Relaxed structures: Pm-3m RuAl(110) on I-42m Zr3GeO8(001)

6 cells of RuAl(110) on 3 of Zr3GeO8(001), with [1-11] along [100]; the film is strained by +3.0% and −2.9% in the plane and +0.1% along its normal. The learned potential PET-MAD placed the film on the substrate, for up to three pairs of terminations. DFT then relaxed up to 6 Å on each side of the interface, with the rest of the substrate held and the rest of the film rigid, and the same atoms of each slab alone.

The interface (36 Al, 12 Ge, 96 O, 36 Ru and 36 Zr atoms), relaxed in r2SCAN+rVV10:
216
Lattice="5.0088 0 0 0 15.0265 0 0 0 46.08" pbc="T T F"
O 1.163 1.177 6.868
O 3.839 3.853 6.869
O 1.163 6.186 6.868
O 3.839 8.861 6.869
O 1.163 11.195 6.868
O 3.839 13.87 6.869
Zr 2.498 0.009 7.826
Zr 5.004 2.514 7.826
Zr 2.498 5.018 7.826
Zr 5.004 7.523 7.826
Zr 2.498 10.027 7.826
Zr 5.004 12.532 7.826
O 3.505 1.508 8.718
O 1.502 3.511 8.717
O 3.505 6.516 8.718
O 1.502 8.52 8.717
O 3.505 11.525 8.718
O 1.502 13.529 8.717
O 1.074 1.077 9.544
O 3.936 3.934 9.543
O 1.074 6.085 9.544
O 3.936 8.943 9.543
O 1.074 11.094 9.544
O 3.936 13.952 9.543
Zr 2.503 2.506 10.43
Zr 2.503 7.514 10.43
Zr 2.503 12.523 10.43
Ge 0 0 10.455
Ge 0 5.009 10.455
Ge 0 10.018 10.455
O 3.93 1.078 11.366
O 1.079 3.932 11.367
O 3.93 6.087 11.366
O 1.079 8.941 11.367
O 3.93 11.096 11.366
O 1.079 13.95 11.367
O 1.519 1.519 12.11
O 3.49 3.49 12.11
O 1.519 6.528 12.11
O 3.49 8.499 12.11
O 1.519 11.537 12.11
O 3.49 13.508 12.11
Zr 2.504 0 13.062
Zr 0 2.504 13.062
Zr 2.504 5.009 13.062
Zr 0 7.513 13.062
Zr 2.504 10.018 13.062
Zr 0 12.522 13.062
O 4.023 0.986 14.013
O 0.986 4.023 14.013
O 4.023 5.994 14.013
O 0.986 9.032 14.013
O 4.023 11.003 14.013
O 0.986 14.041 14.013
O 1.435 1.435 14.738
O 3.573 3.573 14.738
O 1.435 6.444 14.738
O 3.573 8.582 14.738
O 1.435 11.453 14.738
O 3.573 13.591 14.738
Zr 0 0 15.675
Ge 2.504 2.504 15.675
Zr 0 5.009 15.675
Ge 2.504 7.513 15.675
Zr 0 10.018 15.675
Ge 2.504 12.522 15.675
O 3.573 1.435 16.612
O 1.435 3.573 16.612
O 3.573 6.444 16.612
O 1.435 8.582 16.612
O 3.573 11.453 16.612
O 1.435 13.591 16.612
O 0.986 0.986 17.337
O 4.023 4.023 17.337
O 0.986 5.994 17.337
O 4.023 9.032 17.337
O 0.986 11.003 17.337
O 4.023 14.041 17.337
Zr 2.504 0 18.289
Zr 0 2.504 18.289
Zr 2.504 5.009 18.289
Zr 0 7.513 18.289
Zr 2.504 10.018 18.289
Zr 0 12.522 18.289
O 3.49 1.519 19.24
O 1.519 3.49 19.24
O 3.49 6.528 19.24
O 1.519 8.499 19.24
O 3.49 11.537 19.24
O 1.519 13.508 19.24
O 1.069 1.069 19.965
O 3.94 3.94 19.965
O 1.069 6.078 19.965
O 3.94 8.949 19.965
O 1.069 11.087 19.965
O 3.94 13.957 19.965
Ge 0 0 20.902
Zr 2.504 2.504 20.902
Ge 0 5.009 20.902
Zr 2.504 7.513 20.902
Ge 0 10.018 20.902
Zr 2.504 12.522 20.902
O 3.93 1.058 21.834
O 1.076 3.938 21.823
O 3.97 6.109 21.805
O 3.959 11.111 21.838
O 1.068 13.961 21.835
O 1.032 8.948 21.858
O 3.489 3.481 22.533
O 1.519 6.508 22.535
O 1.496 1.527 22.606
O 3.489 8.529 22.568
O 1.574 11.568 22.625
O 3.492 13.515 22.594
Zr 0.011 7.518 23.446
Zr 2.372 4.895 23.482
Zr 0.015 12.575 23.532
Zr 2.461 15.017 23.512
Zr 4.931 2.437 23.553
Zr 2.681 10.132 23.571
O 3.745 6.137 24.342
O 0.785 4.031 24.43
O 4.375 10.898 24.437
O 3.938 0.944 24.468
O 1.392 8.783 24.495
O 1.021 14.025 24.474
O 3.324 3.599 25.147
O 1.203 6.388 25.162
O 3.864 8.567 25.24
O 1.29 1.527 25.349
O 1.88 11.24 25.357
O 3.677 13.437 25.372
Ge 2.496 7.497 25.714
Zr 4.763 5.061 25.979
Zr 4.952 0.007 26.114
Zr 0.33 9.898 26.107
Ge 2.369 2.613 26.394
Ge 2.629 12.46 26.548
O 3.346 6.297 26.746
O 1.657 8.457 27.023
O 1.481 13.868 27.022
O 3.431 1.16 27.081
O 4.807 3.528 27.264
O 0.036 11.539 27.27
Ru 1.519 3.53 28.517
Ru 1.676 11.095 28.645
Al 2.421 1.12 28.716
Al 2.563 8.662 28.689
Al 0.776 13.608 28.72
Ru 4.94 0.972 28.763
Al 3.977 3.695 28.826
Ru 3.376 6.194 28.777
Ru 0.033 8.607 28.751
Al 4.145 11.015 28.765
Ru 3.307 13.534 28.769
Al 0.856 6.061 28.921
Al 0.804 2.351 30.795
Ru 3.295 2.353 30.78
Al 2.431 4.803 30.795
Al 0.832 9.841 30.814
Ru 3.328 9.835 30.811
Al 2.484 12.309 30.831
Ru 4.988 12.355 30.761
Ru 1.675 14.862 30.753
Ru 4.946 4.836 30.857
Ru 1.737 7.345 30.851
Al 4.233 7.381 30.87
Al 4.181 14.845 30.861
Al 2.484 1.082 32.895
Ru 4.99 1.091 32.908
Ru 1.644 3.589 32.917
Al 4.146 3.575 32.925
Al 0.805 6.094 32.926
Ru 3.305 6.096 32.932
Ru 0.007 8.608 32.937
Al 2.51 8.62 32.931
Ru 1.634 11.111 32.916
Al 4.144 11.107 32.897
Al 0.821 13.618 32.888
Ru 3.322 13.604 32.92
Al 0.816 2.337 35.012
Ru 3.322 2.336 35.025
Al 2.486 4.841 35.012
Ru 4.992 4.841 35.025
Ru 1.652 7.345 35.025
Al 4.156 7.345 35.012
Al 0.816 9.85 35.012
Ru 3.322 9.85 35.025
Al 2.486 12.354 35.012
Ru 4.992 12.354 35.025
Ru 1.652 14.858 35.025
Al 4.156 14.859 35.012
Al 2.488 1.084 37.127
Ru 4.992 1.084 37.096
Ru 1.653 3.589 37.096
Al 4.157 3.588 37.127
Al 0.818 6.093 37.127
Ru 3.322 6.093 37.096
Al 2.488 8.597 37.127
Ru 4.992 8.598 37.096
Ru 1.653 11.102 37.096
Al 4.157 11.102 37.127
Al 0.818 13.606 37.127
Ru 3.322 13.606 37.096
Al 0.819 2.339 39.163
Ru 3.325 2.34 39.199
Al 2.489 4.844 39.163
Ru 4.995 4.844 39.199
Ru 1.655 7.349 39.199
Al 4.158 7.348 39.163
Al 0.819 9.852 39.163
Ru 3.325 9.853 39.199
Al 2.489 12.357 39.163
Ru 4.995 12.357 39.199
Ru 1.655 14.862 39.199
Al 4.158 14.861 39.163

The strained slab of Pm-3m RuAl(110) alone (36 Al and 36 Ru atoms), relaxed in r2SCAN+rVV10:
72
Lattice="5.0088 0 0 0 15.0265 0 0 0 24" pbc="T T F"
Al 2.497 1.114 6.784
Ru 5.001 1.111 6.766
Ru 1.663 3.618 6.766
Al 4.168 3.616 6.784
Al 0.827 6.123 6.785
Ru 3.332 6.12 6.766
Al 2.498 8.624 6.784
Ru 5.002 8.627 6.766
Ru 1.661 11.129 6.766
Al 4.166 11.132 6.784
Al 0.828 13.633 6.784
Ru 3.332 13.636 6.766
Al 0.828 2.365 8.846
Al 2.497 4.869 8.847
Al 4.167 7.373 8.846
Al 0.828 9.878 8.847
Al 2.497 12.382 8.846
Al 4.167 14.887 8.846
Ru 3.332 2.365 8.87
Ru 5.002 4.869 8.869
Ru 1.662 7.374 8.87
Ru 3.332 9.878 8.869
Ru 5.002 12.382 8.869
Ru 1.662 14.887 8.869
Ru 5.001 1.112 10.945
Ru 1.662 3.616 10.945
Ru 3.332 6.121 10.945
Ru 5.001 8.625 10.945
Ru 1.662 11.13 10.945
Ru 3.331 13.634 10.945
Al 2.497 1.112 10.951
Al 4.166 3.617 10.951
Al 0.827 6.121 10.951
Al 2.497 8.626 10.951
Al 4.166 11.13 10.951
Al 0.827 13.635 10.951
Al 0.826 2.364 13.042
Al 2.495 4.869 13.042
Al 4.165 7.373 13.042
Al 0.826 9.877 13.042
Al 2.495 12.382 13.042
Al 4.165 14.886 13.042
Ru 3.332 2.364 13.055
Ru 5.001 4.868 13.055
Ru 1.662 7.373 13.055
Ru 3.332 9.877 13.055
Ru 5.001 12.382 13.055
Ru 1.662 14.886 13.055
Ru 5.002 1.112 15.126
Ru 1.662 3.616 15.126
Ru 3.332 6.121 15.126
Ru 5.002 8.625 15.126
Ru 1.662 11.13 15.126
Ru 3.332 13.634 15.126
Al 2.497 1.112 15.157
Al 4.167 3.616 15.157
Al 0.828 6.12 15.157
Al 2.497 8.625 15.157
Al 4.167 11.129 15.157
Al 0.828 13.634 15.157
Al 0.829 2.367 17.193
Ru 3.334 2.367 17.229
Al 2.498 4.871 17.193
Ru 5.004 4.872 17.229
Ru 1.665 7.376 17.229
Al 4.168 7.376 17.193
Al 0.829 9.88 17.193
Ru 3.334 9.881 17.229
Al 2.498 12.384 17.193
Ru 5.004 12.385 17.229
Ru 1.665 14.889 17.229
Al 4.168 14.889 17.193

The interface (36 Al, 12 Ge, 96 O, 36 Ru and 36 Zr atoms), relaxed in r2SCAN+rVV10:
216
Lattice="5.0088 0 0 0 15.0265 0 0 0 46.08" pbc="T T F"
O 3.663 3.671 6.85
O 3.663 8.68 6.85
O 3.663 13.689 6.85
O 1.334 1.342 6.851
O 1.334 6.351 6.851
O 1.334 11.36 6.851
Ge 2.499 2.505 7.556
Ge 2.499 7.514 7.556
Ge 2.499 12.523 7.556
Zr 5.003 0.002 7.787
Zr 5.003 5.011 7.787
Zr 5.003 10.02 7.787
O 3.58 1.425 8.518
O 1.418 3.585 8.519
O 3.58 6.434 8.518
O 1.418 8.594 8.519
O 3.58 11.442 8.518
O 1.418 13.602 8.519
O 0.961 0.966 9.453
O 4.038 4.044 9.452
O 0.961 5.975 9.453
O 4.038 9.053 9.452
O 0.961 10.984 9.453
O 4.038 14.062 9.452
Zr 2.501 0.003 10.343
Zr 5.007 2.507 10.342
Zr 2.501 5.012 10.343
Zr 5.007 7.516 10.342
Zr 2.501 10.021 10.343
Zr 5.007 12.525 10.342
O 3.478 1.532 11.273
O 1.53 3.48 11.272
O 3.478 6.541 11.273
O 1.53 8.489 11.272
O 3.478 11.55 11.273
O 1.53 13.497 11.272
O 1.069 1.069 12.035
O 3.94 3.94 12.035
O 1.069 6.078 12.035
O 3.94 8.949 12.035
O 1.069 11.087 12.035
O 3.94 13.957 12.035
Ge 0 0 12.972
Zr 2.504 2.504 12.972
Ge 0 5.009 12.972
Zr 2.504 7.513 12.972
Ge 0 10.018 12.972
Zr 2.504 12.522 12.972
O 3.94 1.069 13.909
O 1.069 3.94 13.909
O 3.94 6.078 13.909
O 1.069 8.949 13.909
O 3.94 11.087 13.909
O 1.069 13.957 13.909
O 1.519 1.519 14.634
O 3.49 3.49 14.634
O 1.519 6.528 14.634
O 3.49 8.499 14.634
O 1.519 11.537 14.634
O 3.49 13.508 14.634
Zr 2.504 0 15.586
Zr 0 2.504 15.586
Zr 2.504 5.009 15.586
Zr 0 7.513 15.586
Zr 2.504 10.018 15.586
Zr 0 12.522 15.586
O 4.023 0.986 16.537
O 0.986 4.023 16.537
O 4.023 5.994 16.537
O 0.986 9.032 16.537
O 4.023 11.003 16.537
O 0.986 14.041 16.537
O 1.435 1.435 17.262
O 3.573 3.573 17.262
O 1.435 6.444 17.262
O 3.573 8.582 17.262
O 1.435 11.453 17.262
O 3.573 13.591 17.262
Zr 0 0 18.199
Ge 2.504 2.504 18.199
Zr 0 5.009 18.199
Ge 2.504 7.513 18.199
Zr 0 10.018 18.199
Ge 2.504 12.522 18.199
O 3.573 1.435 19.136
O 1.435 3.573 19.136
O 3.573 6.444 19.136
O 1.435 8.582 19.136
O 3.573 11.453 19.136
O 1.435 13.591 19.136
O 0.986 0.986 19.861
O 4.023 4.023 19.861
O 0.986 5.994 19.861
O 4.023 9.032 19.861
O 0.986 11.003 19.861
O 4.023 14.041 19.861
Zr 2.504 0 20.813
Zr 0 2.504 20.813
Zr 2.504 5.009 20.813
Zr 0 7.513 20.813
Zr 2.504 10.018 20.813
Zr 0 12.522 20.813
O 3.466 1.55 21.734
O 1.536 13.484 21.734
O 1.488 3.519 21.778
O 3.486 6.531 21.764
O 1.514 8.504 21.766
O 3.513 11.515 21.777
O 1.063 1.084 22.462
O 3.911 3.965 22.514
O 1.073 6.097 22.535
O 3.924 8.943 22.536
O 1.086 11.074 22.514
O 3.935 13.953 22.463
Ge 5.003 0.006 23.369
Zr 2.473 2.541 23.413
Ge 4.976 5.048 23.44
Ge 0.02 9.992 23.441
Zr 2.526 12.496 23.412
Zr 2.499 7.519 23.488
O 3.911 1.086 24.249
O 1.086 13.949 24.244
O 0.991 3.961 24.399
O 3.938 6.122 24.378
O 1.058 8.917 24.377
O 4.007 11.078 24.403
O 1.504 1.544 25.081
O 3.398 3.499 25.128
O 1.599 11.545 25.128
O 3.487 13.494 25.085
O 1.546 6.542 25.224
O 3.446 8.498 25.225
Zr 2.487 -0.001 25.912
Zr 4.929 2.497 25.939
Zr 0.066 12.542 25.944
Zr 2.439 4.977 26.142
Zr 5.005 7.526 26.093
Zr 2.555 10.065 26.142
O 4.026 0.947 26.725
O 0.886 14.155 26.705
O 4.124 5.9 27.011
O 0.847 9.178 26.996
O 1.04 3.756 27.106
O 3.925 11.313 27.114
Ru 4.061 1.231 28.728
Ru 0.832 6.332 28.724
Al 3.319 6.321 28.696
Al 1.615 8.768 28.697
Ru 4.102 8.758 28.728
Ru 0.887 13.864 28.712
Al 4.944 3.698 28.767
Ru 2.459 3.849 28.776
Ru 2.483 11.242 28.768
Al 5.008 11.398 28.775
Al 1.576 1.331 28.979
Al 3.367 13.76 28.975
Ru 4.122 5.024 30.787
Ru 2.47 7.546 30.806
Al 4.974 7.545 30.832
Ru 0.817 10.068 30.785
Ru 2.473 0.033 30.942
Al 4.979 0.03 30.862
Al 3.269 2.537 30.879
Ru 0.747 2.552 30.918
Al 1.621 5.07 30.858
Al 3.318 10.024 30.856
Ru 4.193 12.541 30.916
Al 1.671 12.557 30.876
Al 3.296 6.294 32.921
Al 1.644 8.8 32.921
Al 1.635 1.296 32.99
Ru 4.141 1.284 32.979
Ru 2.453 3.801 32.963
Al 4.953 3.818 32.969
Ru 0.791 6.307 32.953
Ru 4.149 8.787 32.952
Ru 2.487 11.294 32.962
Al 4.995 11.275 32.968
Ru 0.799 13.808 32.979
Al 3.305 13.796 32.99
Ru 2.47 0.034 35.072
Al 4.973 0.033 35.059
Ru 0.8 2.538 35.072
Al 3.303 2.538 35.059
Al 1.634 5.042 35.059
Ru 4.139 5.042 35.072
Ru 2.47 7.547 35.072
Al 4.973 7.546 35.059
Ru 0.8 10.051 35.072
Al 3.303 10.051 35.059
Al 1.634 12.555 35.059
Ru 4.139 12.556 35.072
Ru 4.14 1.285 37.143
Ru 2.47 3.79 37.143
Ru 0.8 6.294 37.143
Ru 4.14 8.799 37.143
Ru 2.47 11.303 37.143
Ru 0.8 13.807 37.143
Al 1.635 1.286 37.174
Al 4.975 3.79 37.174
Al 3.305 6.295 37.174
Al 1.635 8.799 37.174
Al 4.975 11.303 37.174
Al 3.305 13.808 37.174
Ru 2.473 0.03 39.246
Al 4.975 0.031 39.21
Ru 0.803 2.534 39.246
Al 3.306 2.535 39.21
Al 1.636 5.04 39.21
Ru 4.142 5.039 39.246
Ru 2.473 7.543 39.246
Al 4.975 7.544 39.21
Ru 0.803 10.048 39.246
Al 3.306 10.048 39.21
Al 1.636 12.553 39.21
Ru 4.142 12.552 39.246
